Relaxed point defects in NaGaTe2 (I4/mcm)

Each is one defect in a periodic cell, named by the atoms that it adds and removes. Nearby atoms may have rearranged, and its site needn't be the most stable one. Unless it was free, the lattice is the bulk crystal's, which may come from another functional.

One Te vacancy (Ga12Na12Te23, charge +2), loosely relaxed in r2SCAN:
47
Lattice="-8.2457 8.2457 0 8.2457 8.2457 0 4.1228 4.1228 -10.2849" pbc="T T T"
Te 2.543 6.666 -10.267
Te 2.718 15.089 -10.235
Na -0.238 8.307 -8.579
Na -4.067 12.119 -8.573
Ga 8.165 12.291 -8.607
Ga 0.015 12.385 -8.589
Ga 4.173 16.538 -8.563
Na 4.019 12.556 -8.522
Na 0.186 16.38 -8.51
Ga 3.501 7.605 -8.085
Te 1.462 5.596 -7.043
Te 2.696 9.716 -6.859
Te 1.468 13.826 -6.896
Te 5.578 15.09 -6.852
Te 2.728 17.95 -6.856
Te 5.59 6.797 -6.825
Te 6.835 10.945 -6.753
Te -1.398 10.971 -6.82
Ga 0.094 4.205 -5.172
Na 0.117 8.45 -5.181
Na -3.935 12.474 -5.167
Ga -4.118 8.251 -5.144
Ga 4.175 8.309 -5.127
Ga 0.054 12.418 -5.138
Na 4.208 12.548 -5.106
Na 0.207 16.581 -5.095
Te -1.378 5.619 -3.464
Te 2.737 6.874 -3.455
Te -2.649 9.716 -3.5
Te 1.502 2.756 -3.437
Te 5.635 9.735 -3.398
Te 1.47 10.986 -3.42
Te -1.379 13.839 -3.425
Te 2.725 15.098 -3.361
Ga -0.592 3.541 -2.175
Na -0.091 8.49 -1.77
Na -3.873 12.279 -1.761
Ga -4.054 8.319 -1.707
Ga 4.135 8.254 -1.705
Ga 0.011 12.382 -1.711
Na 3.924 12.447 -1.706
Na 0.077 16.295 -1.703
Te 5.433 6.71 -0.006
Te -2.627 6.847 -0.01
Te 2.595 9.565 -0.013
Te -5.525 9.743 -0.008
Te 1.472 13.835 -0.04

One Te vacancy (Ga12Na12Te23, charge -2), loosely relaxed in r2SCAN:
47
Lattice="-8.2457 8.2457 0 8.2457 8.2457 0 4.1228 4.1228 -10.2849" pbc="T T T"
Te 2.656 6.776 -10.257
Te 9.457 10.772 -10.282
Te 1.499 10.983 -10.268
Te 2.704 15.079 -10.233
Ga 4.405 8.574 -8.853
Na 4.054 4.395 -8.574
Na 0.261 8.17 -8.556
Ga 0.009 12.383 -8.554
Ga 4.182 16.556 -8.576
Ga 8.094 12.234 -8.541
Na 4.018 12.354 -8.466
Na -0.022 16.395 -8.481
Te 1.35 5.471 -6.949
Te 1.453 13.828 -6.853
Te 5.565 15.072 -6.876
Te 2.693 17.926 -6.871
Te 5.569 6.732 -6.812
Te 2.575 9.689 -6.783
Te -1.429 10.948 -6.829
Te 6.723 10.863 -6.726
Ga 4.064 8.188 -5.252
Na 4.072 4.152 -5.203
Na -0.006 8.157 -5.182
Ga 4.084 16.451 -5.16
Na 8.182 8.235 -5.106
Na 4.146 12.324 -5.085
Ga 0.011 12.379 -5.122
Ga -0.001 4.112 -5.047
Te 1.472 2.573 -3.516
Te -1.493 5.589 -3.477
Te 2.615 6.735 -3.482
Te 5.475 9.591 -3.461
Te -2.658 9.706 -3.53
Te 1.428 10.942 -3.404
Te -1.42 13.807 -3.411
Te 2.722 15.059 -3.327
Ga 4.033 8.151 -1.757
Na -0.094 8.293 -1.804
Na -4.109 12.245 -1.823
Ga -4.039 8.311 -1.722
Na 8.204 8.558 -1.726
Na 4.455 12.314 -1.713
Ga 0.01 12.384 -1.696
Ga 0.322 4.383 -1.488
Te 1.477 13.85 -0.052
Te 2.538 9.485 -0.012
Te -5.507 9.733 -0.007

One Te vacancy (Ga12Na12Te23, charge +1, atomic moments summing to 0.6 μB), loosely relaxed in r2SCAN:
47
Lattice="-8.2457 8.2457 0 8.2457 8.2457 0 4.1228 4.1228 -10.2849" pbc="T T T"
Te 2.576 6.679 -10.282
Te 1.501 10.963 -10.283
Te 2.709 15.083 -10.241
Na -0.189 8.304 -8.573
Na -4.065 12.181 -8.573
Ga 8.18 12.318 -8.598
Ga 0.012 12.379 -8.584
Ga 4.165 16.537 -8.57
Na 4.025 12.531 -8.504
Na 0.144 16.385 -8.493
Ga 3.415 7.537 -8.036
Te 1.478 5.615 -7.008
Te 2.67 9.712 -6.855
Te 1.469 13.828 -6.878
Te 5.576 15.095 -6.868
Te 2.729 17.955 -6.867
Te 5.574 6.782 -6.834
Te 6.821 10.948 -6.788
Te -1.409 10.96 -6.805
Na 0.112 8.397 -5.172
Na -3.979 12.484 -5.166
Ga 0.095 4.21 -5.144
Ga -4.119 8.251 -5.149
Ga 4.164 8.297 -5.128
Ga 0.048 12.412 -5.134
Na 4.252 12.565 -5.092
Na 0.204 16.609 -5.087
Te 1.575 2.71 -3.463
Te -2.648 9.721 -3.508
Te -1.385 5.671 -3.436
Te 2.733 6.857 -3.427
Te 5.628 9.766 -3.439
Te 1.466 10.983 -3.412
Te -1.379 13.839 -3.418
Te 2.724 15.087 -3.367
Ga -0.617 3.473 -2.266
Na -0.088 8.459 -1.789
Na -3.905 12.276 -1.785
Ga -4.051 8.313 -1.702
Ga 4.154 8.272 -1.719
Ga 0.009 12.381 -1.708
Na 3.999 12.458 -1.701
Na 0.098 16.365 -1.699
Te 5.432 6.721 -0.003
Te 2.606 9.579 -0.022
Te -5.535 9.733 -0.003
Te 1.472 13.839 -0.044

One Ga vacancy (Ga11Na12Te24, charge -3), relaxed in r2SCAN:
47
Lattice="-8.2457 8.2457 0 8.2457 8.2457 0 4.1228 4.1228 -10.2849" pbc="T T T"
Te 5.581 17.927 -10.271
Te 2.688 15.036 -10.143
Na 4.144 4.623 -8.578
Na 7.723 8.241 -8.598
Na 0.505 8.263 -8.587
Na 4.125 11.89 -8.609
Ga 8.208 12.33 -8.593
Ga -0.015 12.352 -8.55
Ga 4.162 16.514 -8.527
Te 1.42 5.538 -6.922
Te 1.439 13.815 -6.885
Te 2.599 9.794 -6.769
Te -1.431 10.94 -6.787
Te 6.81 10.933 -6.796
Te 5.566 15.07 -6.805
Te 2.704 17.924 -6.821
Te 5.666 6.699 -6.737
Ga 4.122 8.251 -5.387
Na 4.233 4.236 -5.173
Na 0.129 8.385 -5.183
Na 3.996 12.261 -5.19
Na -0.107 16.373 -5.183
Ga 0.026 4.144 -5.113
Ga 0.03 12.397 -5.099
Ga 4.097 16.468 -5.118
Te 2.723 6.858 -3.555
Te 5.539 9.657 -3.592
Te -2.676 9.686 -3.468
Te 1.421 2.71 -3.392
Te -1.417 5.538 -3.4
Te 2.675 15.05 -3.364
Te 1.412 10.946 -3.342
Te -1.42 13.771 -3.337
Ga 4.142 8.255 -1.806
Na 3.974 4.298 -1.733
Na 0.178 8.092 -1.741
Ga -4.096 8.266 -1.715
Na 8.061 8.39 -1.72
Na 4.278 12.174 -1.72
Ga -0.024 12.337 -1.621
Ga -0.018 4.108 -1.548
Te 1.518 5.647 -0.184
Te -1.523 2.591 -0.107
Te -2.693 6.826 -0.006
Te 5.529 6.804 -0.026
Te 2.693 9.649 -0.034
Te -5.539 9.674 -0.01

One Ga vacancy (Ga11Na12Te24, charge -2, atomic moments summing to 0.6 μB), relaxed in r2SCAN:
47
Lattice="-8.2457 8.2457 0 8.2457 8.2457 0 4.1228 4.1228 -10.2849" pbc="T T T"
Te 9.665 10.935 -10.283
Te 2.685 15.018 -10.154
Na 4.154 4.534 -8.563
Na 7.779 8.236 -8.59
Na 0.371 8.285 -8.571
Na 4.122 11.951 -8.605
Ga -0.018 12.347 -8.554
Ga 8.213 12.332 -8.572
Ga 4.154 16.502 -8.541
Te 1.444 5.558 -6.934
Te 1.436 13.801 -6.889
Te 2.626 9.769 -6.756
Te -1.44 10.935 -6.802
Te 6.798 10.925 -6.808
Te 5.56 15.067 -6.818
Te 2.705 17.916 -6.835
Te 5.681 6.741 -6.701
Ga 4.118 8.243 -5.334
Ga 0.033 4.146 -5.161
Na 0.086 8.38 -5.17
Na 4.031 12.318 -5.182
Na -4.001 12.437 -5.165
Na -0.032 16.419 -5.168
Ga 0.02 12.387 -5.109
Ga 4.1 16.468 -5.126
Te 1.424 2.698 -3.451
Te -1.416 5.552 -3.463
Te 2.726 6.848 -3.476
Te -2.686 9.686 -3.464
Te 5.556 9.674 -3.461
Te 1.411 10.934 -3.367
Te 2.679 15.044 -3.365
Te -1.425 13.761 -3.348
Ga 4.134 8.243 -1.753
Ga -0.003 4.128 -1.687
Na 4.056 4.215 -1.726
Na 0.098 8.174 -1.727
Ga -4.101 8.264 -1.711
Na 8.155 8.289 -1.714
Na 4.154 12.295 -1.72
Ga -0.029 12.319 -1.639
Te -1.508 2.663 -0.153
Te 1.498 5.606 -0.207
Te -2.692 6.822 -0.006
Te 2.695 9.648 -0.008
Te -5.555 9.668 -0.007
Te 1.45 13.796 -0.003

One interstitial Na atom (Ga12Na13Te24, charge +1), loosely relaxed in r2SCAN:
49
Lattice="-8.2457 8.2457 0 8.2457 8.2457 0 4.1228 4.1228 -10.2849" pbc="T T T"
Te 1.384 10.947 -10.225
Te 9.866 11.057 -10.17
Te -1.621 13.599 -10.187
Te 2.571 14.94 -10.234
Na 3.462 5.208 -8.747
Na -0.082 8.222 -8.558
Ga 4.122 8.422 -8.623
Na 4.108 12.345 -8.562
Ga 4.11 16.292 -8.591
Na 8.158 8.204 -8.544
Ga -0.04 12.279 -8.482
Ga 8.236 12.359 -8.516
Na -3.452 11.133 -8.398
Te 5.469 6.804 -6.945
Te 1.398 13.835 -6.901
Te 2.702 17.814 -6.859
Te 1.317 5.658 -6.795
Te 2.761 9.741 -6.8
Te 6.874 10.855 -6.792
Te 5.53 14.953 -6.837
Te -1.248 10.769 -6.608
Na 4.248 12.281 -5.158
Na 0.026 16.441 -5.151
Ga 0.013 4.089 -5.106
Na 4.06 4.14 -5.091
Na 0.126 8.215 -5.071
Ga 4.145 8.219 -5.126
Ga 0.135 12.404 -5.062
Ga 4.117 16.393 -5.115
Te -1.385 5.62 -3.479
Te 5.678 9.638 -3.496
Te 1.466 2.686 -3.4
Te -2.736 9.622 -3.419
Te 1.473 10.843 -3.405
Te -1.424 13.721 -3.403
Te 2.687 14.967 -3.378
Te 2.804 6.788 -3.315
Ga 0.077 4.239 -1.781
Na 4.082 12.38 -1.789
Na 0.107 16.23 -1.763
Ga -4.172 8.203 -1.669
Na 0.022 8.196 -1.697
Ga 4.286 8.271 -1.684
Ga -0.111 12.146 -1.748
Na -4.137 12.271 -1.733
Te 1.513 13.459 -0.15
Te -1.611 3.098 -0.128
Te 1.56 5.595 -0.066
Te 2.75 9.616 -0.001

One interstitial Ga atom (Ga13Na12Te24, charge +3), loosely relaxed in r2SCAN:
49
Lattice="-8.2457 8.2457 0 8.2457 8.2457 0 4.1228 4.1228 -10.2849" pbc="T T T"
Te 2.71 6.827 -10.26
Te 9.712 10.939 -10.251
Te 6.822 13.808 -10.265
Te 2.71 15.048 -10.143
Ga 0.109 12.444 -8.89
Na 4.174 4.442 -8.655
Na 0.229 8.258 -8.716
Na 8.055 8.35 -8.677
Na 4.258 12.128 -8.697
Ga 4.219 16.535 -8.677
Ga 4.165 8.295 -8.602
Ga 8.247 12.361 -8.578
Te 1.477 5.557 -6.924
Te 5.586 6.889 -6.859
Te 2.68 9.678 -6.883
Te -1.484 11.24 -6.906
Te 1.499 13.709 -6.885
Te 6.827 10.957 -6.818
Te 5.581 15.146 -6.768
Te 2.834 17.903 -6.785
Ga -2.907 9.367 -5.765
Ga 3.122 15.485 -5.682
Ga 0.057 4.156 -5.156
Na 4.062 4.479 -5.081
Na 0.415 8.057 -5.078
Ga 4.102 8.249 -5.133
Na 7.925 8.379 -5.078
Na 4.168 12.021 -5.12
Ga 0.024 12.425 -5.033
Te 1.442 2.674 -3.453
Te -1.417 5.568 -3.476
Te 5.546 9.696 -3.438
Te 1.395 10.898 -3.426
Te -1.426 13.817 -3.372
Te 2.722 6.812 -3.34
Te -2.569 9.811 -3.311
Te 2.559 14.895 -3.233
Ga -4.093 8.228 -1.886
Ga -0.016 4.102 -1.761
Na 4.14 12.207 -1.762
Na 4.116 4.232 -1.729
Na 0.089 8.229 -1.745
Ga 4.165 8.268 -1.666
Na 8.106 8.268 -1.722
Ga -0.022 12.32 -1.676
Te -2.621 6.812 -0.155
Te -5.499 9.728 -0.172
Te 1.457 5.559 -0.1
Te 1.51 13.82 -0.076

One interstitial Ga atom (Ga13Na12Te24, charge +1), relaxed in r2SCAN:
49
Lattice="-8.2457 8.2457 0 8.2457 8.2457 0 4.1228 4.1228 -10.2849" pbc="T T T"
Te 1.388 10.942 -10.259
Te 9.796 10.971 -10.243
Te -1.532 13.702 -10.243
Te 2.595 14.901 -10.245
Na 3.763 5.309 -8.64
Na 0.02 8.179 -8.553
Na 8.211 8.21 -8.586
Ga 4.158 8.459 -8.604
Na 4.137 12.305 -8.567
Ga -0.065 12.291 -8.539
Ga 8.284 12.336 -8.542
Ga 4.116 16.175 -8.547
Ga -3.697 11.043 -8.375
Te 5.577 6.928 -6.881
Te 1.375 13.766 -6.88
Te 1.381 5.625 -6.834
Te 2.736 9.747 -6.804
Te 6.9 10.87 -6.802
Te 5.538 14.88 -6.793
Te 2.69 17.704 -6.848
Te -1.316 10.728 -6.743
Na 4.091 4.168 -5.239
Na 4.179 12.278 -5.154
Ga 0.031 4.107 -5.122
Na 0.079 8.163 -5.083
Ga 4.141 8.27 -5.114
Ga 0.064 12.341 -5.085
Ga 4.107 16.311 -5.081
Na -0.061 16.39 -5.077
Te -1.39 5.609 -3.477
Te -2.736 9.627 -3.484
Te 5.641 9.679 -3.457
Te 1.466 2.706 -3.407
Te 2.772 6.797 -3.37
Te 1.439 10.853 -3.393
Te -1.444 13.703 -3.397
Te 2.639 14.976 -3.311
Ga 0.07 4.235 -1.773
Na -4.14 12.323 -1.799
Na 4.175 12.394 -1.771
Ga -4.145 8.239 -1.688
Na 0.014 8.212 -1.704
Ga 4.238 8.247 -1.702
Ga -0.109 12.174 -1.717
Na 0.053 16.397 -1.605
Te -1.553 3.033 -0.084
Te 1.538 5.636 -0.084
Te 2.765 9.624 0
Te 1.509 13.473 -0.021

One interstitial Ga atom (Ga13Na12Te24, charge +2, atomic moments summing to 0.6 μB), loosely relaxed in r2SCAN:
49
Lattice="-8.2457 8.2457 0 8.2457 8.2457 0 4.1228 4.1228 -10.2849" pbc="T T T"
Te 2.714 6.824 -10.26
Te 9.702 10.936 -10.272
Te 2.714 15.058 -10.165
Ga 0.039 12.407 -8.878
Na 4.218 4.372 -8.653
Na 0.217 8.304 -8.679
Na 8.049 8.265 -8.675
Na 4.158 12.149 -8.677
Ga 4.169 8.286 -8.6
Ga 8.245 12.362 -8.592
Ga 4.209 16.541 -8.642
Te 1.475 13.804 -6.951
Te 1.478 5.569 -6.948
Te 5.582 6.856 -6.864
Te 2.709 9.683 -6.874
Te -1.368 11.073 -6.913
Te 6.817 10.96 -6.84
Te 2.793 17.903 -6.754
Te 5.593 15.156 -6.748
Ga -2.967 9.385 -5.693
Ga 3.118 15.45 -5.662
Ga 0.048 4.164 -5.174
Na 4.084 4.475 -5.102
Na 0.373 8.108 -5.093
Ga 4.115 8.243 -5.138
Na 7.977 8.358 -5.093
Na 4.175 12.09 -5.106
Ga 0.069 12.432 -5.103
Te 1.449 2.702 -3.48
Te -1.409 5.57 -3.476
Te 5.564 9.694 -3.457
Te 2.719 6.818 -3.353
Te 1.425 10.93 -3.438
Te -1.407 13.81 -3.43
Te -2.555 9.801 -3.227
Te 2.58 14.92 -3.183
Ga -0.004 4.109 -1.763
Ga -4.1 8.247 -1.815
Na 4.116 4.181 -1.739
Na 0.053 8.226 -1.73
Ga 4.17 8.275 -1.685
Na 8.159 8.275 -1.72
Ga -0.02 12.336 -1.696
Na 4.163 12.258 -1.744
Te -2.636 6.771 -0.155
Te -5.576 9.736 -0.177
Te 1.459 5.565 -0.085
Te 1.482 13.822 -0.07
Te 2.706 9.691 0.001

Te in place of one Na atom (Ga12Na11Te25, charge +3), relaxed in r2SCAN:
48
Lattice="-8.2457 8.2457 0 8.2457 8.2457 0 4.1228 4.1228 -10.2849" pbc="T T T"
Te 2.713 6.819 -10.254
Te 5.666 9.634 -10.263
Te 1.441 10.857 -10.28
Te 2.655 15.061 -10.258
Te 9.557 11.032 -10.202
Te 3.341 4.133 -8.608
Na -0.174 8.477 -8.562
Ga -0.049 12.312 -8.587
Na 3.933 12.352 -8.576
Ga 7.856 12.357 -8.58
Na -0.158 16.188 -8.636
Ga 4.159 16.456 -8.623
Ga 4.157 8.286 -8.529
Te 1.332 5.503 -7.011
Te 1.443 13.83 -6.976
Te 5.38 6.645 -6.86
Te 5.628 15.069 -6.9
Te 2.725 17.915 -6.91
Te 2.663 9.626 -6.834
Te 6.716 10.836 -6.766
Te -1.392 10.951 -6.749
Na 4.082 12.365 -5.188
Na -0.003 16.329 -5.171
Ga 4.059 8.168 -5.111
Ga -3.963 8.261 -5.139
Na -3.857 12.24 -5.129
Ga 8.274 12.185 -5.123
Ga 0.076 12.443 -5.132
Na 0.073 8.512 -5.048
Te 5.6 9.719 -3.577
Te 1.562 2.616 -3.474
Te -1.43 13.84 -3.453
Te 2.775 15.075 -3.511
Te -1.25 5.519 -3.449
Te -2.549 9.644 -3.431
Te 1.499 11.059 -3.371
Te 2.752 6.808 -3.226
Ga 0.201 4.078 -1.755
Ga 4.15 8.5 -1.762
Na -4.075 12.154 -1.787
Na 4.099 12.552 -1.809
Na 0.183 16.506 -1.833
Ga -4.048 8.208 -1.743
Na 0.102 8.274 -1.687
Ga -0.072 12.405 -1.717
Te -5.556 9.586 -0.069
Te 2.633 9.816 -0.049
Te 1.284 13.954 -0.013

Te in place of one Na atom (Ga12Na11Te25, charge -3), relaxed in r2SCAN:
48
Lattice="-8.2457 8.2457 0 8.2457 8.2457 0 4.1228 4.1228 -10.2849" pbc="T T T"
Te 2.618 6.938 -10.225
Te 1.464 11.001 -10.217
Te 9.793 11.055 -10.228
Te 2.692 15.07 -10.206
Te -4.367 12.101 -8.848
Na -0.039 8.209 -8.581
Ga 4.175 8.317 -8.593
Ga -0.047 12.443 -8.56
Na 4.13 12.411 -8.564
Ga 4.278 16.484 -8.552
Na 0.193 16.595 -8.612
Ga 8.172 12.412 -8.524
Te 5.604 6.924 -6.865
Te 2.695 9.701 -6.86
Te -1.53 10.998 -6.877
Te 1.446 13.836 -6.86
Te 1.259 5.733 -6.807
Te 6.789 10.888 -6.767
Te 5.531 14.931 -6.775
Te 2.771 17.864 -6.792
Na 3.956 4.283 -5.777
Ga -0.09 4.204 -5.127
Na -0.142 8.23 -5.143
Ga 4.1 8.236 -5.127
Na 8.214 8.236 -5.052
Ga -0.002 12.328 -5.148
Na 4.077 12.282 -5.139
Ga 4.004 16.309 -5.104
Te -2.719 9.663 -3.565
Te 2.627 6.73 -3.472
Te 5.552 9.703 -3.46
Te 1.408 10.775 -3.477
Te 1.333 2.708 -3.425
Te -1.568 5.589 -3.411
Te -1.373 13.775 -3.367
Te 2.665 14.968 -3.203
Na -4.141 12.281 -2.03
Ga -0.106 4.166 -1.706
Ga 4.078 8.238 -1.724
Ga -4.023 8.303 -1.701
Na -0.048 8.265 -1.702
Ga 0.05 12.236 -1.719
Na 4.173 12.193 -1.718
Na 0.294 16.549 -1.513
Te 1.477 5.593 -0.102
Te -5.393 9.851 -0.057
Te 1.699 13.541 -0.145
Te 2.578 9.642 -0.009

Te in place of one Ga atom (Ga11Na12Te25, charge +3), loosely relaxed in r2SCAN:
48
Lattice="-8.2457 8.2457 0 8.2457 8.2457 0 4.1228 4.1228 -10.2849" pbc="T T T"
Te -1.461 13.847 -10.251
Te 2.654 14.947 -10.257
Te 2.683 6.937 -10.162
Te 9.73 10.934 -10.207
Te 6.88 13.864 -10.229
Na 4.293 12.493 -8.662
Ga 4.139 16.517 -8.676
Na -0.132 8.284 -8.634
Na -4.154 12.258 -8.569
Ga -0.031 12.329 -8.624
Na 0.156 16.508 -8.597
Ga 8.234 12.337 -8.533
Te 4.363 8.307 -8.413
Te 1.577 13.75 -7.073
Te 2.701 17.919 -6.955
Te 1.422 5.553 -6.861
Te 5.575 15.119 -6.947
Te 6.766 10.86 -6.849
Te -1.404 10.958 -6.807
Te 2.685 9.574 -6.516
Te 5.65 6.46 -6.04
Ga 0.208 12.397 -5.273
Na 3.813 3.889 -5.165
Na -0.168 8.11 -5.194
Ga 8.217 12.358 -5.168
Na 4.192 12.511 -5.218
Ga 4.109 16.499 -5.221
Na 0.206 16.688 -5.158
Ga 4.192 8.258 -4.789
Te -1.167 13.989 -3.63
Te -1.535 5.548 -3.525
Te -2.727 9.738 -3.52
Te 1.465 10.857 -3.541
Te 2.664 15.128 -3.472
Te 1.36 2.701 -3.4
Te 5.618 9.755 -3.24
Te 2.64 6.689 -3.049
Ga -0.111 4.181 -1.802
Ga -4.157 8.316 -1.758
Na -0.297 8.257 -1.803
Ga -0.079 12.103 -1.772
Na 3.931 12.469 -1.825
Na -4.038 12.232 -1.724
Na 0.104 16.58 -1.733
Ga 4.201 8.276 -1.556
Te 1.485 5.79 -0.401
Te 1.308 13.787 -0.279
Te -2.824 6.734 -0.071

Te in place of one Ga atom (Ga11Na12Te25, charge +1), relaxed in r2SCAN:
48
Lattice="-8.2457 8.2457 0 8.2457 8.2457 0 4.1228 4.1228 -10.2849" pbc="T T T"
Te 9.691 10.922 -10.237
Te 6.804 13.803 -10.248
Te 2.668 15.045 -10.243
Na -0.088 8.246 -8.581
Na -4.103 12.288 -8.579
Ga -0.029 12.339 -8.59
Na 4.108 12.444 -8.559
Ga 8.225 12.35 -8.562
Na 0.086 16.505 -8.57
Ga 4.148 16.51 -8.601
Te 4.116 8.319 -8.518
Te 1.462 5.585 -6.94
Te 1.43 13.804 -6.936
Te 5.542 15.063 -6.876
Te 2.705 17.91 -6.881
Te -1.436 10.919 -6.829
Te 6.791 10.912 -6.844
Te 5.667 6.752 -6.582
Te 2.606 9.803 -6.464
Ga 0.033 12.378 -5.172
Ga 8.271 12.391 -5.216
Ga 4.095 16.464 -5.155
Na -0.094 8.2 -5.132
Na -4.152 12.277 -5.137
Na 4.185 12.465 -5.106
Na 0.097 16.547 -5.121
Ga 4.134 8.235 -4.951
Te 1.443 2.686 -3.52
Te -1.436 5.566 -3.522
Te -2.685 9.676 -3.489
Te 1.433 10.93 -3.455
Te -1.43 13.801 -3.5
Te 2.682 15.049 -3.389
Te 5.6 9.708 -3.31
Te 2.669 6.769 -3.242
Ga -0.019 4.101 -1.863
Ga -4.1 8.257 -1.724
Na -0.089 8.366 -1.726
Na -3.996 12.271 -1.735
Ga -0.039 12.343 -1.726
Na 4.029 12.422 -1.729
Na 0.056 16.396 -1.736
Ga 4.152 8.262 -1.628
Te 1.53 5.632 -0.35
Te -1.494 2.61 -0.213
Te 1.434 13.807 -0.073
Te -2.693 6.793 -0.002
Te -5.557 9.673 -0.014

Te in place of one Ga atom (Ga11Na12Te25, charge +2, atomic moments summing to 0.6 μB), relaxed in r2SCAN:
48
Lattice="-8.2457 8.2457 0 8.2457 8.2457 0 4.1228 4.1228 -10.2849" pbc="T T T"
Te 2.7 6.85 -10.266
Te 2.677 15.014 -10.279
Te 9.72 10.935 -10.217
Te 6.847 13.842 -10.235
Na -0.138 8.28 -8.616
Na -4.107 12.23 -8.572
Ga -0.032 12.327 -8.62
Na 4.218 12.497 -8.629
Na 0.144 16.471 -8.584
Ga 4.143 16.508 -8.631
Ga 8.234 12.35 -8.542
Te 4.234 8.366 -8.437
Te 1.48 13.778 -7.005
Te 1.445 5.569 -6.889
Te -1.44 10.923 -6.85
Te 5.547 15.073 -6.9
Te 2.692 17.903 -6.909
Te 6.785 10.892 -6.846
Te 5.634 6.678 -6.408
Te 2.594 9.724 -6.39
Na -0.153 8.15 -5.182
Na -4.256 12.223 -5.152
Ga 0.069 12.394 -5.237
Ga 8.25 12.374 -5.18
Na 4.197 12.478 -5.178
Ga 4.089 16.466 -5.179
Na 0.121 16.58 -5.126
Ga 4.159 8.241 -4.846
Te -1.398 13.842 -3.589
Te 1.412 2.682 -3.461
Te -1.478 5.548 -3.501
Te -2.705 9.683 -3.509
Te 1.457 10.917 -3.54
Te 2.667 15.069 -3.421
Te 5.631 9.725 -3.259
Te 2.652 6.75 -3.149
Ga -0.035 4.133 -1.824
Na -0.19 8.294 -1.779
Na -3.978 12.286 -1.753
Ga -0.069 12.29 -1.768
Na 3.983 12.446 -1.782
Ga -4.124 8.271 -1.742
Na 0.07 16.457 -1.745
Ga 4.181 8.275 -1.582
Te 1.552 5.688 -0.364
Te 1.395 13.79 -0.15
Te -2.738 6.763 -0.033
Te -5.566 9.689 -0.004

Na in place of one Te atom (Ga12Na13Te23, charge +1), relaxed in r2SCAN:
48
Lattice="-8.2457 8.2457 0 8.2457 8.2457 0 4.1228 4.1228 -10.2849" pbc="T T T"
Te 2.404 6.515 -10.217
Te 2.74 15.113 -10.221
Ga 4.126 8.25 -8.974
Na 4.175 4.177 -8.542
Na 0.052 8.282 -8.539
Ga 8.106 12.235 -8.486
Ga 0.019 12.387 -8.543
Na 0.224 16.245 -8.454
Ga 4.203 16.567 -8.546
Na 3.881 12.598 -8.447
Te 5.567 6.885 -7.101
Te 2.756 9.695 -7.112
Te 1.365 5.481 -6.914
Te 2.701 17.945 -6.856
Te -1.418 10.953 -6.819
Te 1.453 13.818 -6.82
Te 5.574 15.069 -6.841
Te 6.779 10.899 -6.6
Ga 4.148 8.282 -5.339
Na 4.148 4.244 -5.191
Na 0.11 8.281 -5.189
Ga 4.069 16.446 -5.163
Na 8.244 8.251 -5.11
Ga 0.011 12.38 -5.117
Na 4.133 12.362 -5.101
Ga 0.047 4.167 -4.97
Te 2.682 6.832 -3.625
Te -2.678 9.697 -3.576
Te 5.524 9.64 -3.502
Te 1.449 10.955 -3.412
Te -1.415 13.829 -3.423
Te 2.704 15.07 -3.345
Te 1.44 2.789 -3.165
Te -1.344 5.551 -3.174
Ga 4.069 8.195 -1.823
Na -0.303 8.58 -1.825
Na -3.793 12.077 -1.825
Ga -4.055 8.311 -1.742
Na 8.279 8.309 -1.726
Ga 0.027 12.406 -1.71
Na 4.185 12.373 -1.719
Ga -0.111 4.013 -1.346
Na 1.997 6.118 -0.243
Te 5.211 6.57 -0.013
Te -2.63 6.897 0
Te 2.455 9.355 -0.009
Te -5.471 9.734 -0.002
Te 1.484 13.846 -0.041

Na in place of one Te atom (Ga12Na13Te23, charge +3), loosely relaxed in r2SCAN:
48
Lattice="-8.2457 8.2457 0 8.2457 8.2457 0 4.1228 4.1228 -10.2849" pbc="T T T"
Te 2.472 6.596 -10.262
Te 2.749 15.128 -10.217
Ga 8.139 12.266 -8.567
Ga 0.034 12.405 -8.569
Na -0.22 8.368 -8.54
Na -3.994 12.146 -8.535
Na 3.904 12.68 -8.474
Na 0.296 16.263 -8.454
Ga 4.207 16.572 -8.547
Ga 3.429 7.535 -8.076
Te 1.425 5.556 -7.034
Te 5.566 6.782 -6.856
Te 2.674 9.694 -6.893
Te 5.589 15.089 -6.852
Te 2.726 17.963 -6.86
Te -1.394 10.975 -6.826
Te 1.467 13.825 -6.834
Te 6.811 10.914 -6.712
Ga 4.176 8.314 -5.174
Na 0.109 8.438 -5.167
Na -3.947 12.479 -5.162
Ga 4.102 16.475 -5.168
Ga 0.078 4.188 -5.129
Ga 0.036 12.401 -5.112
Na 4.196 12.551 -5.098
Na 0.22 16.562 -5.082
Te -2.66 9.718 -3.566
Te 2.717 6.862 -3.508
Te 1.486 2.746 -3.386
Te -1.394 5.601 -3.42
Te 5.614 9.724 -3.416
Te 1.479 10.988 -3.405
Te -1.375 13.855 -3.414
Te 2.733 15.104 -3.346
Ga -0.667 3.47 -2.179
Ga 4.134 8.256 -1.754
Na -0.272 8.683 -1.804
Na -3.683 12.114 -1.799
Ga -4.036 8.341 -1.723
Ga 0.04 12.416 -1.706
Na 3.946 12.519 -1.717
Na 0.16 16.327 -1.71
Na 2.059 6.185 -0.329
Te 5.297 6.618 -0.013
Te -2.593 6.889 -0.01
Te 2.5 9.433 -0.019
Te -5.488 9.779 -0.004
Te 1.496 13.862 -0.031
